Relaxed surfaces of Ni4Pt4In4Cu3Sn4 (Amm2)

Miller indices refer to the conventional cell with roughly a = 5.3 Å, b = 8.2 Å, c = 14.3 Å. A slab's termination, or an adsorbate's site, needn't be the most stable one. Unless it was free, the lattice is the bulk crystal's, which may come from another functional.

A (011) slab with CH3 added as an adsorbate (CCu12H3In16Ni16Pt16Sn16), relaxed in r2SCAN with the first 38 atoms held:
80
Lattice="5.4291 8.2229 0 -5.4291 8.2229 0 0 0 27.9244" pbc="T T F"
In 0 4.243 6.003
In 0 12.466 6.003
In 0 0.184 6.538
In 0 8.406 6.538
Ni -1.271 2.276 7.341
Ni 1.271 2.276 7.341
Ni -1.271 10.499 7.341
Ni 1.271 10.499 7.341
Pt -4.066 6.261 7.448
Pt -1.363 6.261 7.448
Pt 1.363 6.261 7.448
Pt 4.066 6.261 7.448
Sn -2.715 8.606 8.389
Sn 2.715 8.606 8.389
Sn -2.715 12.265 8.416
Sn 2.715 12.265 8.416
Cu 0 4.185 8.601
Cu 0 12.408 8.601
In 0 1.805 9.549
In 0 10.028 9.549
Cu -2.715 6.37 9.781
Cu 2.715 6.37 9.781
In 0 6.524 9.871
In 0 14.747 9.871
Pt -1.349 4.241 10.921
Pt 1.349 4.241 10.921
Ni -3.96 8.367 10.947
Ni -1.469 8.367 10.947
Ni 1.469 8.367 10.947
Ni 3.96 8.367 10.947
Pt -1.349 12.464 10.921
Pt 1.349 12.464 10.921
Cu 0 2.13 12.107
Sn -2.715 10.364 12.113
Cu 0 10.353 12.107
Sn 2.715 10.364 12.113
Sn -2.715 6.341 12.343
Sn 2.715 6.341 12.343
In -0.005 7.971 13.084
In 0.005 16.194 13.084
In -0.001 4.4 13.411
In 0.001 12.623 13.411
Pt -1.336 2.121 14.523
Pt 1.336 2.13 14.537
Ni -4.046 6.291 14.527
Ni -1.383 6.291 14.527
Ni 1.38 6.294 14.516
Ni 4.049 6.294 14.516
Pt 1.336 10.344 14.523
Pt -1.336 10.353 14.537
Sn -2.715 4.388 15.629
Sn 2.715 4.393 15.632
Cu -0.003 0.02 15.698
Sn -2.715 8.147 15.661
Sn 2.715 8.149 15.653
Cu 0.003 8.243 15.698
In -0.001 5.726 16.599
In 0.001 13.949 16.599
Cu -2.715 10.419 16.899
Cu 2.715 10.432 16.884
In -0.002 2.343 17.15
In 0.002 10.566 17.15
Ni -1.484 4.223 18.133
Ni 1.486 4.19 18.092
Pt -4.095 8.265 18.096
Pt -1.334 8.265 18.096
Pt 1.336 8.328 18.095
Pt 4.093 8.328 18.095
Ni -1.486 12.413 18.092
Ni 1.484 12.446 18.133
Cu 0.03 6.196 19.037
Sn 2.715 6.209 19.041
Cu -0.03 14.419 19.037
Sn -2.715 6.222 19.297
Sn 2.715 10.383 19.439
Sn -2.715 10.254 19.454
C -2.715 6.453 21.469
H -3.603 7.007 21.77
H -1.826 7.007 21.77
H -2.715 5.469 21.935
